Relaxed structures from a DFT study of interstitial Cu at the As core of the Lomer edge dislocation in GaAs (F-43m)

They can include metastable forms and reference structures, such as a clean host or a free molecule. Learned potentials proposed many of the starting structures, and made any amorphous part.

The defect in the dipole's cell (As280CuGa280, charge -3), relaxed in r2SCAN:
561
Lattice="19.9079 -20.1493 -2.0116 19.9108 20.1493 1.9971 0 0 16.0337" pbc="T T T"
Ga 20.108 -17.871 0.02
As 22.162 -16.466 0.021
As 18.236 -16.369 0.029
Ga 24.457 -12.266 -0.006
Ga 20.479 -12.201 0
Ga 16.562 -12.122 -0.006
Ga 12.64 -11.973 -0.009
As 26.528 -10.891 -0.01
As 22.487 -10.778 -0.005
As 10.62 -10.669 -0.007
As 14.646 -10.665 -0.006
As 18.548 -10.731 -0.006
Ga 8.616 -6.667 -0.005
Ga 12.592 -6.667 -0.006
Ga 16.5 -6.553 -0.007
Ga 20.379 -6.462 -0.009
Ga 24.394 -6.464 -0.01
Ga 28.468 -6.426 -0.011
Ga 32.531 -6.434 -0.013
As 10.603 -5.359 -0.005
As 6.707 -5.216 -0.005
As 14.5 -5.218 -0.006
As 18.359 -5.028 -0.008
As 22.329 -5.02 -0.01
As 26.367 -4.989 -0.009
As 34.605 -5.008 -0.016
As 30.481 -4.927 -0.013
Ga 9.402 -1.239 -0.005
Ga 11.834 -1.241 -0.005
Ga 33.298 -1.161 -0.014
Ga 35.778 -1.201 -0.018
Ga 5.567 -0.809 -0.004
Ga 15.687 -0.818 -0.007
Ga 1.566 -0.713 -0.002
Ga 19.712 -0.736 -0.009
Ga 23.763 -0.702 -0.008
Ga 27.87 -0.632 -0.012
Ga 32.382 2.602 1.945
As 19.538 -19.36 1.954
Ga 22.313 -15.081 2.028
Ga 18.359 -15.004 2.035
As 24.389 -13.704 2.008
As 20.389 -13.602 2.017
As 16.496 -13.482 2.008
Ga 26.508 -9.409 1.996
Ga 10.611 -9.326 1.997
Ga 14.628 -9.321 1.998
Ga 18.54 -9.34 1.998
Ga 22.477 -9.34 2
As 8.598 -8.012 1.998
As 12.62 -8.008 1.998
As 16.58 -7.92 1.998
As 20.482 -7.883 1.997
As 24.484 -7.919 1.997
As 28.502 -7.912 1.998
Ga 10.6 -4.026 1.999
Ga 6.815 -3.851 2
Ga 14.384 -3.857 1.998
Ga 18.167 -3.614 1.996
Ga 22.143 -3.588 1.994
Ga 26.231 -3.53 1.996
Ga 30.431 -3.476 2.032
As 8.774 -2.509 1.998
As 12.431 -2.516 2.001
As 5.085 -2.207 1.995
As 16.111 -2.211 1.997
As 36.74 -2.196 2.035
As 20.058 -2.142 1.995
As 24.073 -2.122 1.999
As 28.216 -2.043 1.999
Ga 8.206 1.911 2.002
Ga 13.061 1.906 1.998
Ga 4.099 2.119 2.005
Ga 17.199 2.098 1.995
Ga 21.225 2.144 1.996
Ga 25.158 2.201 1.987
Ga 36.138 2.371 2.031
Ga 28.872 2.625 1.951
As 10.635 3.096 2.001
As 6.279 3.477 2.003
As 15.008 3.458 1.997
As 19.123 3.576 1.998
As 23.095 3.645 1.992
As 26.838 3.897 1.981
As 34.349 3.973 2.02
As 30.624 4.211 1.968
Ga 8.612 7.704 2.002
Ga 12.64 7.699 1.999
Ga 16.716 7.849 1.998
Ga 20.702 7.903 1.994
Ga 24.605 8.001 1.993
Ga 28.526 8.155 1.988
As 10.62 9.215 2
As 14.636 9.237 2
As 18.686 9.334 1.995
As 22.614 9.396 1.994
As 26.515 9.463 1.992
Ga 24.619 13.597 1.993
Ga 16.688 13.677 1.997
Ga 20.731 13.691 1.995
As 18.757 15.119 1.996
As 22.752 15.121 1.994
Ga 34.663 -3.657 2.1
As 32.625 -2.198 2.096
Ga 19.938 -17.993 3.982
As 18.101 -16.455 4.003
As 22.045 -16.547 3.995
Ga 24.454 -12.266 4.011
Ga 20.474 -12.196 4.015
Ga 16.555 -12.112 4.007
Ga 12.627 -11.967 4.007
As 26.526 -10.893 4.003
As 22.484 -10.776 4.008
As 10.61 -10.664 4.005
As 14.636 -10.662 4.004
As 18.544 -10.725 4.006
Ga 8.616 -6.668 4.002
Ga 12.591 -6.666 4.001
Ga 16.499 -6.55 4.001
Ga 20.379 -6.458 3.999
Ga 24.397 -6.458 4
Ga 32.515 -6.469 4.024
Ga 28.464 -6.431 4.015
As 10.603 -5.359 4.003
As 6.709 -5.217 4.003
As 14.499 -5.217 4.003
As 18.359 -5.026 4.001
As 22.331 -5.018 3.999
As 26.371 -4.985 4.005
As 30.482 -4.947 4.028
Ga 9.389 -1.236 4.003
Ga 11.826 -1.235 4.003
Ga 5.53 -0.816 4
Ga 15.685 -0.818 4.001
Ga 1.5 -0.718 3.995
Ga 19.708 -0.735 3.999
Ga 23.758 -0.698 4.003
Ga 33.22 -0.676 3.974
Ga 37.244 -0.68 3.962
Ga 27.826 -0.636 4.001
As 7.741 0.529 4.001
As 13.484 0.524 4.002
As 3.665 0.71 4
As 17.564 0.695 3.999
As 21.608 0.744 4.002
As 25.638 0.83 3.998
As 35.439 0.912 3.953
As 29.318 1.324 3.99
As 31.807 1.326 3.986
Ga 10.63 4.621 4.005
Ga 6.423 4.915 4.011
Ga 14.843 4.9 4.001
Ga 18.902 5 4
Ga 22.86 5.057 3.994
Ga 26.71 5.278 3.983
Ga 34.385 5.341 4.007
Ga 30.564 5.532 3.967
As 8.599 6.202 4.007
As 12.662 6.194 4.003
As 16.81 6.396 4.002
As 20.822 6.481 3.996
As 24.69 6.618 3.992
As 28.551 6.808 3.984
As 32.538 6.856 4
Ga 10.609 10.716 4.006
Ga 14.629 10.724 4.006
Ga 18.668 10.784 3.997
Ga 22.598 10.796 3.997
Ga 26.51 10.813 3.995
As 12.615 12.22 4.006
As 16.652 12.207 4.001
As 24.556 12.219 3.996
As 20.651 12.256 3.997
Ga 22.916 16.547 3.995
Ga 18.88 16.603 3.958
As 21.018 18.028 3.985
As 34.617 -5.096 4.07
As 19.537 -19.385 6.001
Ga 18.321 -15.055 6.004
Ga 22.26 -15.131 6.001
As 24.351 -13.735 6
As 20.354 -13.63 6.004
As 16.486 -13.495 6.004
Ga 26.509 -9.409 6.004
Ga 10.604 -9.321 6.007
Ga 14.624 -9.316 6.006
Ga 18.539 -9.331 6.005
Ga 22.479 -9.331 6.005
As 8.594 -8.008 6.008
As 12.616 -8.006 6.007
As 16.577 -7.915 6.006
As 20.482 -7.878 6.004
As 24.488 -7.915 6.004
As 28.504 -7.922 6.01
Ga 10.607 -4.027 6.008
Ga 6.828 -3.855 6.008
Ga 14.385 -3.855 6.006
Ga 18.169 -3.613 6.005
Ga 22.147 -3.586 6.003
Ga 26.248 -3.519 6.006
Ga 34.796 -3.542 6.003
Ga 30.528 -3.399 6.012
As 8.782 -2.511 6.007
As 12.432 -2.511 6.007
As 5.102 -2.209 6.007
As 16.113 -2.21 6.006
As 20.059 -2.14 6.004
As 24.078 -2.119 6.007
As 36.959 -2.108 5.985
As 28.235 -2.021 6.005
As 32.824 -2.027 6.003
Ga 8.176 1.906 6.007
Ga 13.053 1.906 6.006
Ga 4.045 2.107 6.008
Ga 17.191 2.098 6.003
Ga 21.212 2.145 6.005
Ga 25.127 2.209 5.999
Ga 35.96 2.234 5.983
Ga 28.813 2.659 5.995
Ga 32.288 2.665 5.994
As 10.62 3.092 6.007
As 6.24 3.467 6.008
As 15.001 3.458 6.005
As 19.113 3.578 6.006
As 23.074 3.654 6.002
As 26.789 3.922 6
As 34.298 3.95 5.999
As 30.547 4.261 5.994
Ga 8.608 7.701 6.011
Ga 12.638 7.695 6.009
Ga 16.718 7.848 6.006
Ga 20.701 7.903 6
Ga 24.604 7.999 5.998
Ga 28.525 8.149 5.991
As 10.62 9.211 6.01
As 14.636 9.231 6.008
As 18.686 9.334 6.001
As 22.615 9.395 6
As 26.515 9.46 5.996
Ga 24.622 13.594 5.999
Ga 16.736 13.653 6.018
Ga 20.729 13.698 5.994
As 18.77 15.148 5.983
As 22.758 15.121 5.998
Ga 19.938 -17.993 8.021
As 18.101 -16.456 8.005
As 22.045 -16.547 8.006
Ga 24.45 -12.271 7.991
Ga 20.473 -12.197 7.993
Ga 16.555 -12.113 8.001
Ga 12.627 -11.966 8.006
As 26.522 -10.9 7.997
As 22.483 -10.778 8
As 10.61 -10.663 8.01
As 14.636 -10.662 8.007
As 18.543 -10.726 8.003
Ga 8.62 -6.669 8.014
Ga 12.593 -6.667 8.012
Ga 16.501 -6.548 8.011
Ga 20.383 -6.457 8.009
Ga 24.405 -6.456 8.007
Ga 28.491 -6.42 8.006
Ga 32.555 -6.43 8.004
As 10.606 -5.359 8.012
As 6.714 -5.217 8.013
As 14.5 -5.216 8.011
As 18.362 -5.026 8.01
As 22.336 -5.017 8.007
As 26.385 -4.982 8.009
As 34.67 -5.006 8.001
As 30.524 -4.92 8.005
Ga 9.389 -1.235 8.012
Ga 11.826 -1.235 8.012
Ga 5.531 -0.816 8.013
Ga 15.683 -0.817 8.01
Ga 1.513 -0.731 8.014
Ga 19.705 -0.735 8.008
Ga 23.753 -0.697 8.01
Ga 37.295 -0.692 7.999
Ga 27.81 -0.631 8.005
Ga 33.268 -0.635 8.004
As 7.738 0.528 8.012
As 13.483 0.525 8.011
As 3.662 0.705 8.014
As 17.562 0.696 8.008
As 21.603 0.745 8.01
As 25.626 0.838 8.006
As 35.445 0.866 8.002
As 29.3 1.329 8.008
As 31.791 1.33 8.002
Ga 10.621 4.616 8.011
Ga 6.403 4.907 8.012
Ga 14.839 4.898 8.009
Ga 18.898 5 8.01
Ga 22.851 5.062 8.006
Ga 26.693 5.292 8.008
Ga 34.385 5.315 8.001
Ga 30.543 5.559 8.005
As 8.585 6.192 8.01
As 12.657 6.189 8.01
As 16.807 6.394 8.01
As 20.816 6.484 8.006
As 24.677 6.628 8.008
As 28.531 6.826 8.006
As 32.54 6.844 8.004
Ga 10.607 10.702 8.022
Ga 14.639 10.717 8.013
Ga 18.683 10.773 8.012
Ga 22.602 10.795 8.004
Ga 26.513 10.806 8.005
As 12.617 12.199 8.031
As 16.672 12.192 8.018
As 24.561 12.216 8.004
As 20.656 12.258 8.001
Ga 22.953 16.537 8.004
Ga 18.975 16.566 8.001
As 21.066 18.017 8
As 19.537 -19.361 10.049
Ga 22.311 -15.083 9.975
Ga 18.358 -15.005 9.974
As 24.387 -13.707 9.994
As 20.388 -13.602 9.992
As 16.495 -13.483 10.001
Ga 26.505 -9.417 10.001
Ga 10.612 -9.327 10.018
Ga 14.629 -9.322 10.014
Ga 18.541 -9.34 10.01
Ga 22.477 -9.341 10.007
As 8.6 -8.012 10.018
As 12.621 -8.009 10.016
As 16.581 -7.92 10.013
As 20.482 -7.883 10.01
As 24.485 -7.921 10.007
As 28.501 -7.926 9.998
Ga 10.607 -4.027 10.016
Ga 6.828 -3.854 10.017
Ga 14.385 -3.854 10.015
Ga 18.169 -3.613 10.014
Ga 22.147 -3.586 10.011
Ga 26.248 -3.519 10.011
Ga 34.796 -3.542 9.999
Ga 30.528 -3.398 9.997
As 8.782 -2.51 10.016
As 12.432 -2.511 10.017
As 5.102 -2.208 10.019
As 16.113 -2.21 10.014
As 20.059 -2.14 10.012
As 24.077 -2.119 10.013
As 36.958 -2.109 10.011
As 28.235 -2.021 10.006
As 32.824 -2.027 10.005
Ga 8.176 1.905 10.018
Ga 13.053 1.906 10.015
Ga 4.045 2.107 10.021
Ga 17.191 2.098 10.012
Ga 21.212 2.145 10.015
Ga 25.127 2.21 10.013
Ga 35.96 2.233 10.022
Ga 28.814 2.659 10.021
Ga 32.289 2.665 10.009
As 10.62 3.091 10.015
As 6.24 3.467 10.017
As 15.001 3.458 10.014
As 19.113 3.578 10.015
As 23.073 3.654 10.012
As 26.79 3.922 10.015
As 34.298 3.95 10.004
As 30.547 4.261 10.015
Ga 8.603 7.692 10.013
Ga 12.64 7.69 10.015
Ga 16.72 7.844 10.015
Ga 20.708 7.898 10.014
Ga 24.603 8.002 10.018
Ga 28.524 8.15 10.02
As 10.614 9.194 10.015
As 14.639 9.227 10.016
As 18.694 9.325 10.013
As 22.614 9.399 10.015
As 26.515 9.461 10.015
Ga 24.629 13.591 10.01
Ga 16.744 13.669 10.014
Ga 20.749 13.682 10.012
As 18.798 15.13 10.013
As 22.768 15.118 10.01
As 34.616 -5.096 11.932
Ga 20.107 -17.873 11.984
As 22.16 -16.467 11.982
As 18.236 -16.369 11.981
Ga 24.456 -12.268 12.008
Ga 20.479 -12.202 12.009
Ga 16.562 -12.122 12.014
Ga 12.64 -11.974 12.023
As 26.528 -10.894 12.009
As 22.487 -10.779 12.012
As 10.62 -10.669 12.022
As 14.646 -10.665 12.018
As 18.548 -10.731 12.014
Ga 8.618 -6.668 12.022
Ga 12.593 -6.667 12.02
Ga 16.501 -6.553 12.018
Ga 20.379 -6.462 12.015
Ga 24.395 -6.463 12.011
Ga 32.514 -6.47 11.984
Ga 28.462 -6.434 11.994
As 10.605 -5.36 12.02
As 6.71 -5.217 12.021
As 14.501 -5.218 12.018
As 18.36 -5.028 12.017
As 22.33 -5.021 12.014
As 26.369 -4.987 12.011
As 30.481 -4.948 11.98
Ga 9.389 -1.235 12.021
Ga 11.826 -1.235 12.021
Ga 5.53 -0.816 12.026
Ga 15.685 -0.818 12.018
Ga 1.5 -0.718 12.035
Ga 19.708 -0.735 12.017
Ga 23.758 -0.697 12.017
Ga 33.222 -0.676 12.034
Ga 37.244 -0.68 12.035
Ga 27.826 -0.635 12.009
As 7.741 0.529 12.024
As 13.484 0.524 12.019
As 3.665 0.71 12.03
As 17.564 0.695 12.016
As 21.608 0.744 12.018
As 25.637 0.831 12.014
As 29.319 1.324 12.025
As 31.808 1.326 12.017
Ga 10.629 4.618 12.018
Ga 6.421 4.912 12.017
Ga 14.844 4.898 12.019
Ga 18.903 4.999 12.02
Ga 22.861 5.057 12.021
Ga 26.71 5.279 12.031
Ga 34.385 5.341 11.996
Ga 30.564 5.532 12.042
As 8.597 6.197 12.019
As 12.662 6.19 12.02
As 16.811 6.394 12.021
As 20.824 6.48 12.02
As 24.69 6.619 12.022
As 28.551 6.809 12.027
As 32.537 6.856 12.007
Ga 10.606 10.701 12.009
Ga 14.638 10.716 12.019
Ga 18.682 10.774 12.013
Ga 22.6 10.798 12.021
Ga 26.511 10.814 12.018
As 12.616 12.199 12.001
As 16.67 12.193 12.009
As 24.558 12.221 12.017
As 20.654 12.261 12.023
Ga 22.953 16.537 12.017
Ga 18.976 16.566 12.025
As 21.067 18.017 12.024
As 35.44 0.913 12.052
Ga 34.662 -3.655 13.903
As 32.624 -2.198 13.911
As 19.836 -19.147 14.019
Ga 22.316 -15.085 14.018
Ga 18.37 -15.011 14.022
As 24.393 -13.706 14.018
As 20.395 -13.603 14.021
As 16.503 -13.492 14.021
Ga 26.509 -9.41 14.015
Ga 10.612 -9.325 14.025
Ga 14.63 -9.323 14.023
Ga 18.542 -9.343 14.021
Ga 22.478 -9.343 14.02
As 8.599 -8.011 14.026
As 12.622 -8.009 14.024
As 16.582 -7.921 14.022
As 20.482 -7.885 14.02
As 24.484 -7.921 14.018
As 28.502 -7.912 14.013
Ga 10.6 -4.026 14.024
Ga 6.816 -3.852 14.025
Ga 14.385 -3.857 14.022
Ga 18.168 -3.615 14.021
Ga 22.143 -3.59 14.018
Ga 26.23 -3.531 14.019
Ga 30.43 -3.476 13.976
As 8.774 -2.509 14.025
As 12.431 -2.516 14.023
As 5.085 -2.207 14.031
As 16.112 -2.211 14.022
As 36.742 -2.195 13.962
As 20.058 -2.142 14.02
As 24.073 -2.122 14.02
As 28.215 -2.043 14.01
Ga 8.205 1.91 14.024
Ga 13.061 1.906 14.023
Ga 4.099 2.118 14.025
Ga 17.199 2.098 14.021
Ga 21.225 2.144 14.023
Ga 25.158 2.201 14.026
Ga 36.139 2.372 13.974
As 10.634 3.095 14.024
As 6.278 3.477 14.025
As 15.008 3.457 14.023
As 19.123 3.577 14.024
As 23.096 3.645 14.023
As 26.838 3.897 14.033
As 34.348 3.973 13.983
As 30.624 4.211 14.042
Ga 8.612 7.702 14.022
Ga 12.64 7.695 14.023
Ga 16.72 7.848 14.024
Ga 20.703 7.903 14.022
Ga 24.606 8.002 14.023
Ga 28.526 8.156 14.023
As 10.622 9.211 14.022
As 14.638 9.231 14.024
As 18.688 9.334 14.023
As 22.615 9.396 14.022
As 26.515 9.463 14.021
Ga 24.621 13.596 14.022
Ga 16.735 13.653 14.01
Ga 20.728 13.699 14.03
As 18.77 15.148 14.043
As 22.757 15.122 14.024
Ga 28.872 2.625 14.065
Ga 32.382 2.602 14.058
As 7.768 0.534 16.03
As 13.487 0.524 16.028
Cu 37.543 0.504 16.018
As 3.72 0.72 16.032
As 17.568 0.694 16.025
As 21.612 0.742 16.026
As 25.655 0.81 16.023
As 32.022 1.137 16.019
As 29.447 1.248 16.024
As 35.395 1.297 16.019
Ga 10.633 4.621 16.029
Ga 6.431 4.917 16.03
Ga 14.846 4.9 16.027
Ga 18.905 5 16.028
Ga 22.863 5.056 16.024
Ga 26.71 5.283 16.024
Ga 34.408 5.307 16.018
Ga 30.569 5.545 16.022
As 8.605 6.204 16.03
As 12.665 6.194 16.028
As 16.813 6.396 16.028
As 20.825 6.481 16.025
As 24.691 6.62 16.025
As 28.552 6.813 16.022
As 32.561 6.84 16.021
Ga 10.609 10.715 16.027
Ga 14.629 10.724 16.026
Ga 18.669 10.784 16.027
Ga 22.599 10.796 16.025
Ga 26.511 10.815 16.023
As 12.615 12.22 16.026
As 16.653 12.206 16.026
As 24.556 12.22 16.024
As 20.651 12.256 16.026
Ga 22.915 16.548 16.027
As 21.017 18.029 16.04
Ga 18.88 16.604 16.068
